Relaxed structures from a DFT study of the coherent interface of C54 TiSi2(001) with O-terminated α-quartz SiO2(0001)

They can include metastable forms and reference structures, such as a clean host or a free molecule. Learned potentials proposed many of the starting structures, and made any amorphous part.

A slab (O36Si39Ti12), relaxed in r2SCAN with the first 9 atoms held:
87
Lattice="7.1153 4.1324 0 -7.1577 4.1324 0 0 0 30.4796" pbc="T T F"
Si -4.846 4.959 23.313
Si -0.088 4.959 23.313
Si 4.669 4.959 23.313
O -5.346 3.617 23.952
O -0.588 3.617 23.952
O 4.169 3.617 23.952
O -2.389 1.909 24.48
O 2.369 1.909 24.48
O -0.031 6.042 24.48
Ti -1.863 1.085 6.916
Si -4.218 2.57 6.889
Si 0.54 2.57 6.889
Si -1.91 3.718 6.906
Si 2.848 3.718 6.906
Ti -4.263 5.218 6.916
Ti 0.495 5.218 6.916
Si -1.86 6.702 6.889
Si 0.448 7.85 6.906
Ti 0.502 1.081 8.996
Si -4.29 3.819 9.034
Si 0.467 3.819 9.034
Si 5.225 3.819 9.034
Ti -1.898 5.213 8.996
Ti 2.86 5.213 8.996
Si -1.848 2.471 9.052
Si 2.909 2.471 9.052
Si 0.509 6.603 9.052
Si -5.434 4.523 11.137
Si -0.676 4.523 11.137
Si 4.081 4.523 11.137
Si -0.675 1.812 11.179
Ti -3.056 3.196 11.195
Ti 1.702 3.196 11.195
Si -3.075 5.945 11.179
Si 1.683 5.945 11.179
Ti -0.698 7.328 11.195
Si 1.784 1.639 13.141
Si -0.616 5.772 13.141
Si 4.142 5.772 13.141
Si -0.702 0.483 13.296
Si -3.102 4.615 13.296
Si 1.656 4.615 13.296
Ti -0.724 3.124 13.572
Ti 4.034 3.124 13.572
Ti 1.634 7.257 13.572
O -2.533 4.156 14.812
O 2.225 4.156 14.812
O 6.982 4.156 14.812
O -0.425 2.544 15.303
O 4.332 2.544 15.303
O 1.932 6.676 15.303
Si 0.012 1.164 16.04
Si -2.388 5.297 16.04
Si 2.37 5.297 16.04
O 1.535 1.273 16.513
O -0.865 5.405 16.513
O 3.892 5.405 16.513
O -0.876 0.665 17.266
O -3.276 4.797 17.266
O 1.482 4.797 17.266
Si -4.779 4.965 17.847
Si -0.022 4.965 17.847
Si 4.736 4.965 17.847
O -5.323 3.575 18.418
O -0.565 3.575 18.418
O 4.193 3.575 18.418
O -2.462 1.951 18.984
O 2.296 1.951 18.984
O -0.104 6.084 18.984
Si -1.517 3.086 19.658
Si 3.24 3.086 19.658
Si 0.84 7.218 19.658
O -0.052 0.139 20.188
O -2.452 4.272 20.188
O 2.305 4.272 20.188
O -0.604 2.548 20.853
O 4.153 2.548 20.853
O 1.753 6.68 20.853
Si -0.05 1.156 21.473
Si -2.45 5.288 21.473
Si 2.308 5.288 21.473
O 1.438 1.362 22.02
O -0.962 5.495 22.02
O 3.796 5.495 22.02
O -0.98 0.594 22.64
O -3.38 4.726 22.64
O 1.378 4.726 22.64

A slab (O36Si33Ti9), relaxed in r2SCAN with the first 9 atoms held:
78
Lattice="7.1153 4.1324 0 -7.1577 4.1324 0 0 0 30.4796" pbc="T T F"
Si -4.846 4.959 23.313
Si -0.088 4.959 23.313
Si 4.669 4.959 23.313
O -5.346 3.617 23.952
O -0.588 3.617 23.952
O 4.169 3.617 23.952
O -2.389 1.909 24.48
O 2.369 1.909 24.48
O -0.031 6.042 24.48
Ti -1.801 1.348 8.811
Ti -4.201 5.48 8.811
Ti 0.557 5.48 8.811
Si -4.185 2.646 8.873
Si 0.573 2.646 8.873
Si -6.595 4.141 8.907
Si -1.837 4.141 8.907
Si 2.921 4.141 8.907
Si -1.827 6.778 8.873
Si -1.783 2.722 10.995
Si 2.975 2.722 10.995
Si -4.215 4.08 10.956
Si 0.543 4.08 10.956
Si 5.3 4.08 10.956
Si 0.575 6.854 10.995
Ti 0.561 1.365 11.137
Ti -1.839 5.498 11.137
Ti 2.919 5.498 11.137
Si -5.115 4.824 13.039
Si -0.358 4.824 13.039
Si 4.4 4.824 13.039
Ti -2.939 3.41 13.293
Ti 1.819 3.41 13.293
Ti -0.581 7.543 13.293
Si -0.648 2.215 13.387
Si -3.048 6.347 13.387
Si 1.709 6.347 13.387
O -0.225 2.202 14.994
O -2.541 3.802 15.005
O 2.216 3.802 15.005
O -2.625 6.335 14.994
O 2.132 6.335 14.994
O -0.184 7.935 15.005
Si 0.106 0.943 15.993
Si -2.294 5.076 15.993
Si 2.464 5.076 15.993
O 1.626 1.134 16.457
O -0.774 5.266 16.457
O 3.984 5.266 16.457
O -0.778 0.763 17.307
O -3.178 4.896 17.307
O 1.58 4.896 17.307
Si -4.703 4.986 17.84
Si 0.055 4.986 17.84
Si 4.812 4.986 17.84
O -5.22 3.617 18.479
O -0.463 3.617 18.479
O 4.295 3.617 18.479
O -2.439 2.032 18.913
O 2.319 2.032 18.913
O -0.081 6.164 18.913
Si -1.487 3.12 19.651
Si 3.271 3.12 19.651
Si 0.871 7.253 19.651
O -0.034 0.166 20.18
O -2.434 4.299 20.18
O 2.323 4.299 20.18
O -0.631 2.551 20.875
O 4.126 2.551 20.875
O 1.726 6.684 20.875
Si -0.053 1.163 21.476
Si -2.453 5.296 21.476
Si 2.304 5.296 21.476
O 1.433 1.372 22.03
O -0.967 5.504 22.03
O 3.791 5.504 22.03
O -0.982 0.586 22.639
O -3.382 4.718 22.639
O 1.376 4.718 22.639

A slab (O36Si35Ti10), relaxed in r2SCAN with the first 9 atoms held:
81
Lattice="7.1153 4.1324 0 -7.1577 4.1324 0 0 0 30.4796" pbc="T T F"
Si -4.712 3.306 23.313
Si 0.046 3.306 23.313
Si 4.804 3.306 23.313
O -4.212 4.648 23.952
O 0.546 4.648 23.952
O 5.304 4.648 23.952
O -0.011 2.223 24.48
O -2.411 6.355 24.48
O 2.346 6.355 24.48
Si -3.385 2.621 8.14
Si 3.704 4.24 8.134
Ti -0.981 1.342 8.235
Si 1.419 2.887 8.166
Si -5.835 3.873 8.196
Si -1.11 3.892 8.191
Ti -3.438 5.452 8.18
Ti 1.295 5.456 8.205
Si -1.091 7.036 8.198
Ti 1.314 1.343 10.206
Si 3.721 2.755 10.227
Ti -1.064 5.463 10.215
Si -3.431 4.058 10.279
Si 1.287 4.057 10.341
Si -1.017 2.737 10.403
Si 6.076 4.098 10.386
Ti 3.718 5.468 10.405
Si 1.364 6.814 10.367
Si -4.602 4.879 12.285
Si -2.313 6.237 12.306
Si 0.046 4.736 12.422
Si 0.27 2.177 12.522
Ti 2.566 3.44 12.508
Si 4.915 4.613 12.504
Si 2.592 6.26 12.539
Ti 0.192 7.548 12.475
Ti -2.304 3.501 12.593
Si -0.82 1.058 14.214
Si 1.433 5.185 14.186
Ti -4.454 3.916 14.513
O -2.492 3.644 14.608
O 2.288 3.798 14.648
O 0.146 8.013 14.751
O -4.47 5.497 15.455
O -1.542 1.482 15.625
O 0.723 5.653 15.582
Si 2.314 2.818 16.011
Si -2.279 2.869 16.04
Si 0.024 7.017 16.109
O -3.865 2.781 16.479
O 0.83 2.821 16.598
O -1.48 6.852 16.563
O 3.313 3.457 17.088
O -1.498 3.616 17.205
O 0.933 7.677 17.242
Si 4.752 3.268 17.815
Si -4.708 3.276 17.864
Si -0.03 3.343 17.881
O -4.146 4.659 18.396
O 0.527 4.73 18.436
O 5.281 4.673 18.368
O -0.027 2.223 19.009
O -2.363 6.34 19.002
O 2.471 6.275 18.969
Si -0.925 1.034 19.654
Si -3.256 5.172 19.684
Si 1.498 5.175 19.683
O -2.315 3.99 20.195
O 2.408 3.958 20.167
O -0.007 8.127 20.166
O -1.862 1.552 20.832
O -4.22 5.689 20.839
O 0.598 5.745 20.861
Si -2.36 2.958 21.483
Si 2.401 2.955 21.477
Si 0.009 7.129 21.481
O -3.858 2.777 21.998
O 0.908 2.769 22.004
O -1.479 6.902 22.009
O -1.423 3.514 22.635
O 3.343 3.529 22.617
O -6.174 3.571 22.63

A slab (O36Si35Ti10), relaxed in r2SCAN with the first 9 atoms held:
81
Lattice="7.1153 4.1324 0 -7.1577 4.1324 0 0 0 30.4796" pbc="T T F"
Si -4.846 4.959 23.313
Si -0.088 4.959 23.313
Si 4.669 4.959 23.313
O -5.346 3.617 23.952
O -0.588 3.617 23.952
O 4.169 3.617 23.952
O -2.389 1.909 24.48
O 2.369 1.909 24.48
O -0.031 6.042 24.48
Si 0.82 1.537 8.204
Ti -1.605 2.787 8.226
Ti 3.249 2.76 8.237
Si 0.817 4.071 8.215
Si -3.96 4.348 8.237
Si 5.713 4.318 8.198
Si 3.079 5.313 8.191
Si -1.582 5.364 8.248
Ti 0.799 6.904 8.275
Ti -3.989 2.749 10.211
Si -1.594 1.405 10.347
Ti -1.52 6.917 10.288
Si -1.546 4.142 10.403
Si 3.256 4.149 10.367
Si -6.312 4.211 10.355
Si -3.938 5.541 10.42
Si 0.77 5.502 10.402
Ti 0.837 2.788 10.479
Si -2.808 2.066 12.398
Si -5.02 3.527 12.362
Si 4.511 3.49 12.419
Si -0.544 3.407 12.55
Ti 2.024 4.774 12.504
Si -0.446 6.043 12.54
Ti -0.379 0.768 12.553
Si 2.045 1.921 12.584
Ti -2.729 4.773 12.68
Si 0.789 7.114 14.14
Si 3.226 2.997 14.219
Ti -1.964 2.76 14.594
O 0.031 0.233 14.69
O 2.319 4.357 14.674
O -2.621 4.521 14.746
O 1.622 6.69 15.485
O -0.481 2.569 15.639
O 3.991 2.69 15.639
Si 2.308 5.327 16.015
Si 0.073 1.135 16.1
Si -2.47 5.438 16.124
O 3.881 5.582 16.412
O -0.923 5.539 16.538
O 1.567 1.224 16.622
O 6.178 4.616 17.166
O 1.457 4.72 17.213
O -3.245 4.719 17.323
Si -0.038 4.983 17.827
Si 4.72 4.977 17.782
Si -4.735 4.909 17.945
O 4.061 3.635 18.33
O -0.583 3.595 18.384
O -5.273 3.512 18.482
O -2.427 1.958 18.911
O 2.321 1.917 19.048
O -0.079 6.072 18.987
Si -1.515 3.098 19.641
Si 3.234 3.11 19.662
Si 0.842 7.197 19.707
O -0.048 0.143 20.169
O -2.461 4.269 20.172
O 2.293 4.278 20.201
O -0.597 2.542 20.815
O 4.235 2.579 20.783
O 1.728 6.671 20.915
Si -0.048 1.158 21.47
Si -2.433 5.307 21.457
Si 2.305 5.277 21.511
O 1.438 1.364 22.009
O -0.938 5.483 21.991
O 3.804 5.492 22.008
O -0.986 0.594 22.62
O -3.383 4.767 22.607
O 1.385 4.694 22.663

A slab (O36Si35Ti10), relaxed in r2SCAN with the first 9 atoms held:
81
Lattice="7.1153 4.1324 0 -7.1577 4.1324 0 0 0 30.4796" pbc="T T F"
Si -4.712 3.306 23.313
Si 0.046 3.306 23.313
Si 4.804 3.306 23.313
O -4.212 4.648 23.952
O 0.546 4.648 23.952
O 5.304 4.648 23.952
O -0.011 2.223 24.48
O -2.411 6.355 24.48
O 2.346 6.355 24.48
Si -3.524 2.689 8.116
Si 3.577 4.289 8.112
Ti -1.104 1.426 8.212
Si 1.289 2.983 8.167
Si -5.912 3.978 8.215
Si -1.245 3.978 8.166
Ti -3.543 5.53 8.174
Ti 1.162 5.559 8.238
Si -1.171 7.142 8.2
Ti 1.227 1.434 10.207
Si 3.634 2.823 10.227
Ti -1.19 5.552 10.192
Si -1.162 2.819 10.349
Si -3.545 4.117 10.269
Si 1.141 4.159 10.357
Si 5.966 4.19 10.374
Ti 3.537 5.55 10.363
Si 1.197 6.939 10.418
Si -4.67 4.94 12.279
Si -2.408 6.273 12.344
Si 0.16 2.339 12.407
Si 4.702 4.682 12.387
Ti 2.454 3.466 12.464
Si -0.147 4.903 12.468
Si 2.439 6.298 12.542
Ti -2.381 3.477 12.607
Ti 0.066 7.762 12.646
Si -1.134 1.385 13.985
Si 1.324 5.144 14.225
Ti -4.591 4.003 14.524
O -2.618 3.669 14.625
O 2.225 3.774 14.604
O 0.496 7.853 14.763
O -4.421 5.54 15.479
O -1.581 1.528 15.553
O 0.655 5.51 15.661
Si 2.306 2.85 16.014
Si -2.344 2.892 16.049
Si 0.079 6.981 16.1
O -3.906 2.764 16.526
O -1.468 6.93 16.467
O 0.836 2.803 16.619
O 3.324 3.528 17.045
O -1.508 3.614 17.193
O 0.893 7.59 17.334
Si 4.774 3.293 17.748
Si -4.73 3.254 17.915
Si -0.041 3.346 17.881
O -4.178 4.654 18.412
O 0.524 4.726 18.446
O 5.295 4.681 18.351
O -2.365 6.333 18.913
O -0.037 2.235 19.019
O 2.487 6.266 19.03
Si -0.93 1.037 19.649
Si -3.245 5.188 19.656
Si 1.488 5.166 19.7
O 2.396 3.949 20.181
O -2.303 4.007 20.179
O -0.013 8.134 20.176
O -1.878 1.558 20.82
O -4.177 5.705 20.839
O 0.58 5.738 20.872
Si 2.407 2.949 21.486
Si -2.359 2.972 21.465
Si 0.005 7.13 21.483
O 0.918 2.749 22.019
O -3.853 2.795 21.995
O -1.486 6.906 22.008
O -1.416 3.517 22.621
O 3.338 3.534 22.632
O 0.938 7.697 22.637

A slab (O36Si37Ti11), relaxed in r2SCAN with the first 9 atoms held:
84
Lattice="7.1153 4.1324 0 -7.1577 4.1324 0 0 0 30.4796" pbc="T T F"
Si -4.712 3.306 23.313
Si 0.046 3.306 23.313
Si 4.804 3.306 23.313
O -4.212 4.648 23.952
O 0.546 4.648 23.952
O 5.304 4.648 23.952
O -0.011 2.223 24.48
O -2.411 6.355 24.48
O 2.346 6.355 24.48
Si 2.539 1.636 7.139
Si 2.567 4.681 7.148
Si 0.211 0.535 7.17
Si -2.211 1.629 7.171
Ti -4.577 3.156 7.187
Ti 0.177 3.159 7.167
Ti 4.93 3.159 7.165
Si -2.175 4.697 7.159
Si 0.137 5.773 7.162
Ti -2.207 3.171 9.209
Ti 2.551 3.157 9.193
Ti 0.164 7.278 9.232
Si 0.136 1.778 9.324
Si 0.185 4.539 9.336
Si 4.969 4.535 9.331
Si -4.536 4.551 9.315
Si -2.227 5.916 9.336
Si 2.492 5.896 9.328
Si -1.203 2.356 11.411
Si 3.627 2.435 11.378
Si -3.412 3.789 11.429
Si 1.476 3.883 11.387
Si 6.309 3.99 11.417
Ti 1.408 1.142 11.467
Ti -1.021 5.23 11.478
Ti 3.705 5.175 11.494
Si 1.372 6.649 11.46
Si 5.055 3.091 13.117
Si 0.061 3.192 13.128
Ti -3.402 5.115 13.576
Ti 1.323 5.322 13.618
Si 1.077 1.197 14.006
Si 3.984 4.985 14.079
O -2.547 4.133 14.82
O 2.628 4.325 14.894
O 2.407 1.789 14.958
O 0.558 6.176 15.02
O 0.143 0.413 15.054
O -2.266 1.609 15.225
Si -2.566 3.02 16
Si 2.302 3.108 15.975
Si -0.004 7.344 15.992
O -1.515 7.007 16.428
O 0.799 3.072 16.468
O -4.046 2.862 16.584
O 3.286 3.254 17.192
O -1.577 3.423 17.184
O 0.771 7.628 17.36
Si 4.798 3.208 17.793
Si -0.095 3.325 17.827
Si -4.847 3.3 17.935
O 5.237 4.619 18.397
O -4.265 4.681 18.477
O 0.422 4.687 18.475
O 0.018 2.128 18.877
O -2.276 6.223 18.925
O 2.363 6.284 19.033
Si -0.905 1.007 19.617
Si 1.416 5.148 19.699
Si -3.254 5.159 19.672
O -2.335 3.954 20.175
O 2.364 3.952 20.172
O 0.005 8.105 20.167
O -1.8 1.561 20.816
O -4.127 5.729 20.877
O 0.538 5.696 20.907
Si -2.35 2.944 21.469
Si 2.414 2.968 21.487
Si 0.002 7.116 21.482
O 0.927 2.747 22.028
O -3.839 2.759 22.017
O -1.49 6.916 22.011
O -1.415 3.515 22.623
O 3.339 3.564 22.638
O 0.943 7.691 22.628

A slab (O36Si37Ti11), relaxed in r2SCAN with the first 9 atoms held:
84
Lattice="7.1153 4.1324 0 -7.1577 4.1324 0 0 0 30.4796" pbc="T T F"
Si -4.846 4.959 23.313
Si -0.088 4.959 23.313
Si 4.669 4.959 23.313
O -5.346 3.617 23.952
O -0.588 3.617 23.952
O 4.169 3.617 23.952
O -2.389 1.909 24.48
O 2.369 1.909 24.48
O -0.031 6.042 24.48
Si 0.155 2.29 7.242
Si 2.44 3.529 7.211
Ti 0.032 4.848 7.228
Ti 4.844 4.845 7.248
Si 2.442 6.178 7.216
Si -2.399 3.309 7.271
Ti -4.72 4.843 7.276
Si -2.334 6.374 7.262
Si 0.032 7.402 7.271
Ti 0.091 0.728 9.254
Ti -2.345 4.846 9.327
Si -2.25 2.082 9.424
Si 2.479 2.131 9.391
Si -4.702 3.439 9.388
Si 0.016 3.471 9.396
Si 4.785 3.479 9.421
Ti 2.458 4.837 9.417
Si 0.094 6.172 9.423
Si -6.005 4.141 11.406
Si -1.282 3.911 11.458
Si -3.432 5.711 11.502
Ti -1.092 6.878 11.52
Si -1.102 1.314 11.571
Ti -3.537 2.746 11.587
Ti 1.244 2.805 11.553
Si 1.409 5.555 11.577
Si 3.715 4.175 11.66
Si -0.122 4.859 13.171
Si -4.87 5.125 13.212
Ti 0.884 7.116 13.646
Ti 5.134 3.637 13.916
Si -3.512 3.116 14.078
Si 1.084 3.11 14.201
O 6.84 4.044 14.841
O 2.31 3.863 14.988
O -2.595 6.426 15.014
O 2.36 6.483 15.042
O -2.501 3.826 15.117
O 0.058 2.436 15.283
Si 0.186 0.993 16.023
Si 2.556 5.118 15.984
Si -2.244 5.178 15.999
O 4.111 5.183 16.384
O -0.706 5.356 16.442
O -5.437 5.004 16.457
O -0.701 0.732 17.315
O -3.085 5.002 17.349
O 1.645 5.003 17.274
Si 4.89 4.991 17.842
Si 0.113 5.064 17.833
Si -4.611 4.971 17.883
O -0.395 3.69 18.463
O 4.323 3.664 18.501
O -5.063 3.633 18.615
O -2.376 2.106 18.818
O 2.311 2.107 18.831
O -0.015 6.247 18.888
Si -1.44 3.178 19.621
Si 3.262 3.156 19.646
Si 0.924 7.296 19.703
O -2.407 4.338 20.145
O -0.003 0.218 20.161
O 2.32 4.344 20.156
O -0.616 2.581 20.846
O 4.098 2.552 20.86
O 1.695 6.694 20.956
Si -0.046 1.199 21.479
Si -2.453 5.307 21.474
Si 2.298 5.294 21.501
O 1.439 1.396 22.027
O -0.967 5.514 22.023
O 3.791 5.497 22.022
O -0.987 0.603 22.613
O -3.392 4.707 22.609
O 1.368 4.679 22.634

A slab (O36Si37Ti11), relaxed in r2SCAN with the first 9 atoms held:
84
Lattice="7.1153 4.1324 0 -7.1577 4.1324 0 0 0 30.4796" pbc="T T F"
Si -4.846 4.959 23.313
Si -0.088 4.959 23.313
Si 4.669 4.959 23.313
O -5.346 3.617 23.952
O -0.588 3.617 23.952
O 4.169 3.617 23.952
O -2.389 1.909 24.48
O 2.369 1.909 24.48
O -0.031 6.042 24.48
Si 4.335 2.871 7.23
Si -2.889 3.85 7.218
Si 6.703 3.893 7.231
Si 1.928 4.092 7.192
Ti -0.469 5.422 7.219
Ti 4.339 5.428 7.198
Si 1.936 6.758 7.198
Ti 1.973 1.293 7.255
Si -0.347 2.825 7.253
Ti -2.824 5.415 9.219
Ti -0.404 1.288 9.302
Si -2.769 2.672 9.373
Si 1.956 2.7 9.367
Si -5.224 4.013 9.381
Si -0.485 4.05 9.403
Si 4.27 4.103 9.381
Ti 1.918 5.433 9.395
Si -0.404 6.784 9.386
Si 3.27 1.995 11.366
Si -1.476 2.239 11.429
Si 0.669 0.444 11.5
Ti -4.004 3.336 11.542
Ti 5.466 3.401 11.458
Si -1.63 4.833 11.537
Ti 0.798 3.368 11.586
Si 2.971 4.71 11.557
Si 0.691 6.078 11.638
Si -5.026 5.191 13.184
Si 4.503 5.428 13.155
Ti 3.558 3.136 13.607
Ti -0.682 6.775 13.822
Si 0.825 3.185 14.116
Si -3.795 3.113 14.191
O -0.039 8.124 14.85
O -2.36 6.349 14.85
O 2.151 3.882 14.977
O -2.649 3.814 15.104
O -0.082 2.438 15.247
O 2.229 6.49 15.176
Si 0.193 1.002 15.992
Si -2.253 5.12 15.967
Si 2.496 5.128 16.033
O 4.034 5.108 16.449
O -0.692 5.243 16.366
O 1.719 1.098 16.481
O -0.722 0.701 17.264
O 1.612 4.893 17.323
O -3.089 5.104 17.321
Si 4.887 4.949 17.849
Si 0.081 5.026 17.826
Si -4.62 5.037 17.881
O -5.091 3.652 18.52
O -0.46 3.683 18.474
O 4.376 3.624 18.562
O -2.39 2.07 18.825
O -0.039 6.261 18.822
O 2.334 2.094 18.921
Si -1.483 3.152 19.64
Si 0.919 7.303 19.638
Si 3.294 3.156 19.697
O 0.005 0.221 20.133
O -2.447 4.32 20.158
O 2.343 4.347 20.173
O -0.632 2.569 20.853
O 4.111 2.557 20.924
O 1.704 6.699 20.883
Si -0.047 1.183 21.468
Si -2.457 5.29 21.491
Si 2.304 5.321 21.494
O 1.437 1.384 22.024
O -0.963 5.49 22.014
O 3.792 5.529 22.031
O -0.995 0.584 22.596
O -3.388 4.69 22.631
O 1.374 4.717 22.632

A slab (O36Si39Ti12), relaxed in r2SCAN with the first 9 atoms held:
87
Lattice="7.1153 4.1324 0 -7.1577 4.1324 0 0 0 30.4796" pbc="T T F"
Si -4.846 4.959 23.313
Si -0.088 4.959 23.313
Si 4.669 4.959 23.313
O -5.346 3.617 23.952
O -0.588 3.617 23.952
O 4.169 3.617 23.952
O -2.389 1.909 24.48
O 2.369 1.909 24.48
O -0.031 6.042 24.48
Ti -1.902 1.101 6.904
Si 0.527 2.416 6.851
Si -4.247 2.619 6.912
Si -1.898 3.698 6.924
Si 2.795 3.698 6.909
Si -6.664 3.896 6.869
Ti -4.24 5.23 6.898
Ti 0.487 5.238 6.927
Si -1.83 6.758 6.893
Si 2.912 2.481 9.049
Si 0.467 3.806 9.004
Si 5.203 3.839 9.034
Si -4.298 3.854 9.046
Ti -1.889 5.235 8.979
Ti 2.838 5.223 8.984
Si 0.496 6.646 9.026
Ti 0.49 1.096 9.061
Si -1.858 2.47 9.064
Si -0.672 4.536 11.119
Si 4.057 4.535 11.135
Si -0.689 1.838 11.206
Ti -3.064 3.211 11.197
Ti 1.692 3.201 11.192
Si -5.432 4.528 11.163
Si -3.072 5.952 11.174
Si 1.661 5.961 11.162
Ti -0.706 7.345 11.191
Si -0.623 5.78 13.13
Si 4.129 5.786 13.141
Si 1.781 1.657 13.152
Si -0.72 0.487 13.299
Si -3.105 4.631 13.296
Si 1.653 4.631 13.29
Ti -0.734 3.144 13.577
Ti 4.024 3.136 13.575
Ti 1.626 7.265 13.575
O -2.536 4.165 14.813
O 2.222 4.164 14.807
O 6.979 4.167 14.811
O -0.433 2.553 15.307
O 4.333 2.553 15.304
O 1.925 6.683 15.307
Si 0.007 1.174 16.042
Si -2.391 5.305 16.042
Si 2.365 5.302 16.04
O 1.53 1.282 16.515
O -0.868 5.412 16.515
O 3.888 5.41 16.513
O -0.881 0.668 17.266
O -3.281 4.804 17.266
O 1.478 4.797 17.264
Si -4.784 4.969 17.847
Si -0.024 4.966 17.847
Si 4.731 4.968 17.846
O -5.327 3.578 18.415
O -0.57 3.576 18.415
O 4.188 3.577 18.415
O -2.465 1.952 18.986
O 2.293 1.952 18.989
O -0.103 6.082 18.987
Si -1.519 3.086 19.658
Si 3.239 3.087 19.659
Si 0.84 7.219 19.658
O -0.054 0.138 20.189
O -2.454 4.272 20.189
O 2.304 4.272 20.19
O -0.603 2.548 20.851
O 4.155 2.549 20.852
O 1.756 6.682 20.851
Si -0.05 1.156 21.473
Si -2.449 5.29 21.474
Si 2.309 5.29 21.474
O 1.439 1.362 22.02
O -0.961 5.495 22.02
O 3.797 5.495 22.02
O -0.979 0.596 22.642
O -3.379 4.729 22.642
O 1.379 4.729 22.642

A slab (O36Si41Ti13), relaxed in r2SCAN with the first 9 atoms held:
90
Lattice="7.1153 4.1324 0 -7.1577 4.1324 0 0 0 30.4796" pbc="T T F"
Si -4.846 4.959 23.313
Si -0.088 4.959 23.313
Si 4.669 4.959 23.313
O -5.346 3.617 23.952
O -0.588 3.617 23.952
O 4.169 3.617 23.952
O -2.389 1.909 24.48
O 2.369 1.909 24.48
O -0.031 6.042 24.48
Si -1.598 1.478 6.09
Ti 0.824 2.746 6.116
Ti -3.996 2.781 6.118
Si -1.576 4.038 6.081
Si 3.254 4.296 6.117
Si 0.699 5.351 6.121
Ti -1.6 6.904 6.131
Si -6.341 4.296 6.183
Si -3.959 5.378 6.188
Ti 3.184 2.781 8.222
Si 0.845 4.137 8.248
Si 5.572 4.189 8.224
Si -1.637 5.476 8.197
Si 3.1 5.508 8.241
Ti 0.744 6.879 8.207
Si 0.766 1.383 8.306
Ti -1.586 2.761 8.317
Si -3.955 4.14 8.301
Ti -0.439 4.795 10.327
Si 1.986 3.432 10.403
Ti 4.352 4.862 10.369
Si -2.783 6.22 10.381
Si 1.95 6.217 10.392
Si -0.433 7.557 10.389
Si -0.396 2.063 10.475
Si -2.803 3.439 10.453
Ti -5.165 4.81 10.452
Si 4.508 3.46 12.386
Si -0.401 6.115 12.433
Si -2.93 2.096 12.549
Si 1.869 2.089 12.542
Si -5.233 3.271 12.547
Si -0.243 3.495 12.459
Ti -2.815 4.832 12.566
Ti 1.982 4.803 12.596
Ti -0.323 0.602 12.67
Si -1.594 2.987 14.215
Si 3.225 2.957 14.176
Ti 0.348 6.856 14.625
O -0.193 0.386 14.725
O -2.51 4.326 14.712
O 2.35 4.289 14.742
O 4.133 2.591 15.496
O -0.756 2.687 15.601
O 1.859 6.663 15.618
Si -2.435 5.319 16.035
Si -0.061 1.31 16.103
Si 2.422 5.241 16.111
O -0.85 5.547 16.408
O 1.483 1.417 16.534
O 3.922 5.365 16.612
O 1.441 4.614 17.216
O -3.297 4.749 17.239
O -0.845 0.588 17.296
Si -4.802 4.997 17.833
Si -0.027 4.966 17.801
Si 4.782 4.909 17.931
O -0.697 3.626 18.336
O -5.351 3.604 18.378
O 4.24 3.514 18.472
O -0.078 6.094 18.914
O -2.433 1.911 19.041
O 2.308 1.951 18.993
Si 0.84 7.234 19.64
Si -1.528 3.103 19.667
Si 3.243 3.072 19.705
O -0.064 0.141 20.17
O -2.47 4.273 20.201
O 2.314 4.283 20.17
O -0.528 2.578 20.79
O 1.762 6.68 20.81
O 4.134 2.539 20.906
Si -0.034 1.173 21.46
Si -2.453 5.277 21.509
Si 2.311 5.297 21.472
O 1.461 1.35 21.991
O -0.954 5.49 22.005
O 3.798 5.502 22.009
O -0.984 0.629 22.608
O 1.373 4.731 22.618
O -3.373 4.698 22.661

A slab (O36Si41Ti13), relaxed in r2SCAN with the first 9 atoms held:
90
Lattice="7.1153 4.1324 0 -7.1577 4.1324 0 0 0 30.4796" pbc="T T F"
Si -4.712 3.306 23.313
Si 0.046 3.306 23.313
Si 4.804 3.306 23.313
O -4.212 4.648 23.952
O 0.546 4.648 23.952
O 5.304 4.648 23.952
O -0.011 2.223 24.48
O -2.411 6.355 24.48
O 2.346 6.355 24.48
Ti 1.369 1.405 6.035
Si 3.795 2.7 6.036
Si -3.393 4.26 6.02
Ti -0.973 5.521 6.048
Si 1.448 7.059 6.048
Si -1.009 2.914 6.095
Si 1.368 3.996 6.083
Si 6.078 4.005 6.061
Ti 3.758 5.527 6.054
Si -3.335 2.811 8.133
Ti 1.397 5.532 8.126
Ti -0.988 1.39 8.151
Si 1.447 2.78 8.21
Si 3.733 4.108 8.161
Si -5.8 4.151 8.176
Si -1.029 4.159 8.215
Si -0.969 6.923 8.182
Ti -3.383 5.536 8.261
Si 0.227 0.72 10.324
Si -2.2 2.058 10.32
Ti 0.186 3.432 10.312
Ti -4.516 3.49 10.268
Ti 4.946 3.463 10.336
Si 2.584 4.884 10.325
Si 0.203 6.222 10.282
Si 2.558 2.095 10.414
Si -2.154 4.877 10.411
Si 0.204 4.902 12.345
Si 4.727 4.902 12.405
Si 2.493 6.246 12.398
Si 0.349 2.075 12.489
Ti -2.132 3.467 12.487
Si -4.641 4.737 12.453
Si -2.072 6.29 12.533
Ti 0.201 7.596 12.51
Ti 2.48 3.539 12.664
Si -0.947 1.113 14.146
Si -3.223 5.218 14.195
Ti 0.269 3.953 14.605
O -0.091 8.022 14.644
O 2.246 3.675 14.652
O -2.172 3.948 14.772
O 0.278 5.576 15.42
O -1.7 1.541 15.542
O -4.004 5.591 15.593
Si -0.097 7.031 15.992
Si -2.354 2.912 16.098
Si 2.459 2.85 16.053
O -3.861 2.758 16.545
O 0.867 2.779 16.485
O -1.585 6.991 16.568
O 0.893 7.628 17.098
O 3.24 3.577 17.23
O -1.441 3.537 17.25
Si -4.778 3.289 17.812
Si 0.03 3.271 17.88
Si 4.724 3.339 17.879
O -4.237 4.686 18.372
O 0.601 4.655 18.396
O 5.273 4.726 18.439
O 0.103 2.137 18.979
O -2.399 6.338 18.993
O 2.382 6.344 18.982
Si -0.871 1.034 19.69
Si -3.314 5.168 19.654
Si 1.498 5.175 19.677
O -2.365 3.986 20.162
O 2.443 3.995 20.188
O 0.002 8.085 20.167
O -4.247 5.698 20.829
O 0.539 5.689 20.837
O -1.77 1.604 20.866
Si -2.351 2.993 21.483
Si 2.401 2.967 21.481
Si -0.001 7.084 21.48
O -3.841 2.772 22.005
O 0.903 2.78 21.995
O -1.494 6.897 22.003
O 3.336 3.524 22.632
O -1.416 3.569 22.627
O 0.941 7.66 22.617
